Relaxed surfaces of SrTiO3 (Pm-3m)

Miller indices refer to the conventional cell with roughly a = 3.9 Å. A slab's termination, or an adsorbate's site, needn't be the most stable one. Unless it was free, the lattice is the bulk crystal's, which may come from another functional.

A (110) slab (18 O, 6 Sr and 6 Ti atoms), relaxed in r2SCAN:
30
Lattice="3.8946 0 0 0 5.5079 0 0 0 31.9236" pbc="T T F"
O 1.947 3.881 7.994
O 0 0.18 8.915
Sr 0 2.714 9.009
Ti 1.947 5.275 9.043
O 1.947 1.608 10.239
O 1.947 4.359 10.605
Ti 1.947 2.662 11.764
O 0 2.812 11.785
Sr 0 5.474 11.853
O 1.947 1.31 13.057
O 1.947 4.066 13.311
O 0 0.054 14.573
Sr 0 2.709 14.55
Ti 1.947 5.427 14.591
O 1.947 1.524 15.855
O 1.947 4.278 16.069
Ti 1.947 2.673 17.333
O 0 2.808 17.351
Sr 0 5.463 17.373
O 1.947 1.312 18.612
O 1.947 4.064 18.867
O 0 0.058 20.138
Sr 0 2.721 20.071
Ti 1.947 5.416 20.16
O 1.947 1.605 21.319
O 1.947 4.362 21.685
Ti 1.947 2.521 22.88
Sr 0 5.468 22.915
O 0 2.934 23.009
O 1.947 1.127 23.93

A (210) slab (36 O, 12 Sr and 12 Ti atoms), relaxed in r2SCAN:
60
Lattice="7.7893 0 0 0 8.7087 0 0 0 25.8504" pbc="T T F"
O 6.669 1.892 7.169
Sr 7.663 8.505 7.717
O 1.148 3.671 7.796
O 3.947 2.89 8.268
Ti 5.721 2.354 8.529
O 1.898 6.88 8.541
O 6.031 6.835 8.644
Ti 2.152 2.606 8.657
O 1.634 0.854 9.112
Sr 0.164 5.214 9.427
Sr 4.038 5.32 9.384
O 5.935 0.867 9.574
O 6.16 3.6 9.844
Ti 2.028 7.798 10.028
Ti 5.903 7.713 10.218
O 2.017 3.308 10.345
O 3.922 7.883 10.327
O 0.063 7.799 10.391
O 2.079 6.063 11.1
Sr 0.062 1.676 11.214
O 5.818 6.08 11.231
Sr 4.007 1.653 11.321
O 3.998 4.237 11.9
O 0.091 4.351 12
O 2.006 0.152 12.062
Ti 2.068 4.431 12.059
Ti 5.937 4.363 12.105
O 5.954 8.648 12.162
O 5.941 2.549 12.731
Sr 0.089 6.962 12.906
Sr 3.984 6.971 12.945
O 2.046 2.676 13.119
Ti 2.042 0.863 13.745
O 2.059 5.286 13.689
Ti 5.962 0.794 13.792
O 5.901 5.073 13.789
O 3.986 0.874 13.851
O 0.103 0.989 13.951
Sr 0.112 3.572 14.529
Sr 3.956 3.549 14.636
O 1.923 7.854 14.62
O 5.973 7.871 14.75
O 5.912 1.917 15.505
O 0.028 6.05 15.524
O 3.957 6.135 15.459
Ti 2.008 6.221 15.633
Ti 5.922 6.136 15.822
O 2.266 1.626 16.007
O 2.041 4.358 16.277
Sr 4.059 0.012 16.424
Sr 0.144 8.614 16.466
O 5.528 4.371 16.739
Ti 6.046 2.619 17.194
O 2.137 7.099 17.206
Ti 1.826 2.871 17.322
O 5.793 7.054 17.309
O 0.052 2.335 17.582
O 5.043 1.554 18.055
Sr 3.768 5.428 18.134
O 2.775 3.333 18.682

A (100) slab (24 O, 8 Sr and 8 Ti atoms), relaxed in r2SCAN:
40
Lattice="3.8946 0 0 0 7.7893 0 0 0 30.9786" pbc="T T F"
O 0 1.515 7.515
Ti 1.947 1.991 7.748
O 1.947 3.684 7.84
O 1.947 1.608 9.513
Sr 0 4.12 9.489
O 1.947 6.077 9.645
Sr 0 0.043 9.736
O 1.947 3.896 11.314
O 0 1.968 11.476
Ti 1.947 5.911 11.454
Ti 1.947 2.03 11.617
O 0 5.842 11.6
O 1.947 0.026 11.743
Sr 0 0.041 13.529
O 1.947 2.15 13.465
Sr 0 3.951 13.526
O 1.947 5.697 13.574
O 1.947 0.021 15.328
O 0 1.97 15.43
Ti 1.947 5.887 15.418
O 0 5.865 15.548
Ti 1.947 1.992 15.56
O 1.947 3.916 15.651
O 1.947 1.802 17.405
Sr 0 3.935 17.449
Sr 0 0.056 17.453
O 1.947 6.045 17.513
O 1.947 3.921 19.235
O 0 1.948 19.378
Ti 1.947 5.924 19.361
Ti 1.947 2.017 19.525
O 0 5.862 19.502
O 1.947 0.001 19.664
Sr 0 3.937 21.242
O 1.947 2.182 21.333
Sr 0 0.226 21.49
O 1.947 5.503 21.466
O 1.947 7.579 23.139
Ti 1.947 5.886 23.231
O 0 5.41 23.463

A (110) slab (24 O, 8 Sr and 8 Ti atoms), relaxed in r2SCAN with the first 12 atoms held:
40
Lattice="3.8946 0 0 0 5.5079 0 0 0 37.4314" pbc="T T F"
O 1.947 1.377 15.962
O 1.947 4.131 15.962
Sr 0 0 17.339
O 0 2.754 17.339
Ti 1.947 2.754 17.339
O 1.947 1.377 18.716
O 1.947 4.131 18.716
O 0 0 20.093
Ti 1.947 0 20.093
Sr 0 2.754 20.093
O 1.947 1.377 21.47
O 1.947 4.131 21.47
O 1.947 3.86 7.984
O 0 0.17 8.899
Sr 0 2.699 9.024
Ti 1.947 5.258 9.025
O 1.947 1.582 10.263
O 1.947 4.335 10.583
Ti 1.947 2.671 11.773
O 0 2.796 11.786
Sr 0 5.475 11.841
O 1.947 1.333 13.105
O 1.947 4.091 13.257
O 0 0.03 14.565
Sr 0 2.713 14.57
Ti 1.947 5.444 14.574
Ti 1.947 2.69 22.857
O 0 2.784 22.867
Sr 0 5.467 22.862
O 1.947 1.337 24.174
O 1.947 4.087 24.326
O 0 0.042 25.646
Sr 0 2.721 25.59
Ti 1.947 5.425 25.658
O 1.947 1.581 26.848
O 1.947 4.336 27.169
Ti 1.947 2.504 28.407
Sr 0 5.453 28.407
O 0 2.924 28.532
O 1.947 1.107 29.447

A (211) slab (33 O, 11 Sr and 11 Ti atoms), relaxed in r2SCAN with the first 17 atoms held:
55
Lattice="5.5079 0 0 0 6.7457 0 0 0 32.8898" pbc="T T F"
O 1.377 4.497 14.06
O 4.131 4.497 14.06
Sr 0 0 14.855
O 2.754 0 14.855
Ti 0 3.373 14.855
O 1.377 2.249 15.65
O 4.131 2.249 15.65
Ti 2.754 1.124 16.445
O 0 4.497 16.445
Sr 2.754 4.497 16.445
O 1.377 0 17.24
O 4.131 0 17.24
Sr 0 2.249 18.035
O 2.754 2.249 18.035
Ti 0 5.621 18.035
O 1.377 4.497 18.83
O 4.131 4.497 18.83
O 5.465 6.614 7.297
Sr 0 2.021 8.404
O 2.72 1.938 8.6
Ti 0.035 5.512 8.613
O 1.526 4.52 9.032
O 4.219 4.322 9.098
Ti 2.755 3.206 9.824
O 5.504 6.717 10.013
Sr 2.764 6.678 10.176
O 1.281 2.311 10.817
O 4.087 2.208 10.893
O 2.761 4.533 11.644
Ti 5.502 1.168 11.692
Sr 5.498 4.445 11.699
O 1.402 0.039 12.415
O 4.166 6.732 12.453
Sr 2.752 2.243 13.237
Ti 2.759 5.579 13.216
O 0.001 2.252 13.252
O 0.001 6.742 19.637
Sr 2.752 0.006 19.653
Ti 2.759 3.415 19.674
O 4.166 2.262 20.436
O 1.402 2.21 20.474
Ti 5.502 1.08 21.198
O 2.761 4.461 21.246
Sr 5.498 4.549 21.191
O 4.087 0.04 21.997
O 1.281 6.683 22.073
Sr 2.764 2.316 22.714
O 5.504 2.277 22.877
Ti 2.755 5.788 23.066
O 4.219 4.673 23.792
O 1.526 4.474 23.857
O 2.72 0.31 24.29
Ti 0.035 3.482 24.276
Sr 0 0.228 24.486
O 5.465 2.38 25.593

A (210) slab (54 O, 18 Sr and 18 Ti atoms), relaxed in r2SCAN with the first 34 atoms held:
90
Lattice="7.7893 0 0 0 8.7087 0 0 0 31.0756" pbc="T T F"
O 1.947 2.613 12.925
O 5.842 2.613 12.925
Sr 0 6.967 12.925
Sr 3.895 6.967 12.925
O 0 0.871 13.796
Ti 1.947 0.871 13.796
O 3.895 0.871 13.796
Ti 5.842 0.871 13.796
O 1.947 5.225 13.796
O 5.842 5.225 13.796
Sr 0 3.483 14.667
Sr 3.895 3.483 14.667
O 1.947 7.838 14.667
O 5.842 7.838 14.667
O 1.947 1.742 15.538
O 5.842 1.742 15.538
O 0 6.096 15.538
Ti 1.947 6.096 15.538
O 3.895 6.096 15.538
Ti 5.842 6.096 15.538
Sr 0 0 16.409
Sr 3.895 0 16.409
O 1.947 4.354 16.409
O 5.842 4.354 16.409
O 0 2.613 17.28
Ti 1.947 2.613 17.28
O 3.895 2.613 17.28
Ti 5.842 2.613 17.28
O 1.947 6.967 17.28
O 5.842 6.967 17.28
O 1.947 0.871 18.15
O 5.842 0.871 18.15
Sr 0 5.225 18.15
Sr 3.895 5.225 18.15
O 6.617 1.984 7.245
O 1.067 3.691 7.791
Sr 7.584 8.538 7.787
O 3.884 2.952 8.271
Ti 5.641 2.398 8.59
O 1.785 6.89 8.612
Ti 2.084 2.647 8.658
O 5.953 6.83 8.668
O 1.578 0.904 9.171
Sr 0.073 5.237 9.444
Sr 3.892 5.398 9.362
O 5.817 0.865 9.542
O 6.051 3.58 10.028
Ti 1.93 7.824 10.121
Ti 5.804 7.736 10.246
O 1.956 3.425 10.313
O 3.838 7.843 10.315
O 7.745 7.831 10.408
O 1.967 6.068 11.182
O 5.748 6.079 11.247
Sr 3.89 1.628 11.341
Sr 7.787 1.64 11.277
O 1.949 0.078 12.03
O 3.918 4.269 11.983
O 7.785 4.353 12.044
Ti 1.975 4.379 12.065
Ti 5.868 4.367 12.053
O 5.804 8.705 12.106
O 5.844 3.405 19.045
O 1.909 3.487 18.97
Ti 1.973 7.825 19.023
O 3.891 7.839 19.031
Ti 5.87 7.813 19.011
O 0.023 7.923 19.092
Sr 7.785 1.855 19.735
Sr 3.892 1.843 19.799
O 1.853 6.113 19.829
O 5.862 6.124 19.894
O 3.851 4.361 20.668
O 5.85 0.059 20.762
O 7.732 4.349 20.761
Ti 1.91 4.456 20.829
Ti 5.825 4.369 20.954
O 2.156 8.613 21.048
O 1.922 2.618 21.533
Sr 3.968 6.955 21.632
Sr 7.786 6.794 21.714
O 5.473 2.579 21.905
Ti 5.978 0.836 22.418
O 2.058 5.363 22.408
Ti 1.746 1.086 22.486
O 5.679 5.302 22.463
O 7.778 0.532 22.805
Sr 3.689 3.654 23.288
O 4.961 8.501 23.284
O 2.722 1.5 23.83
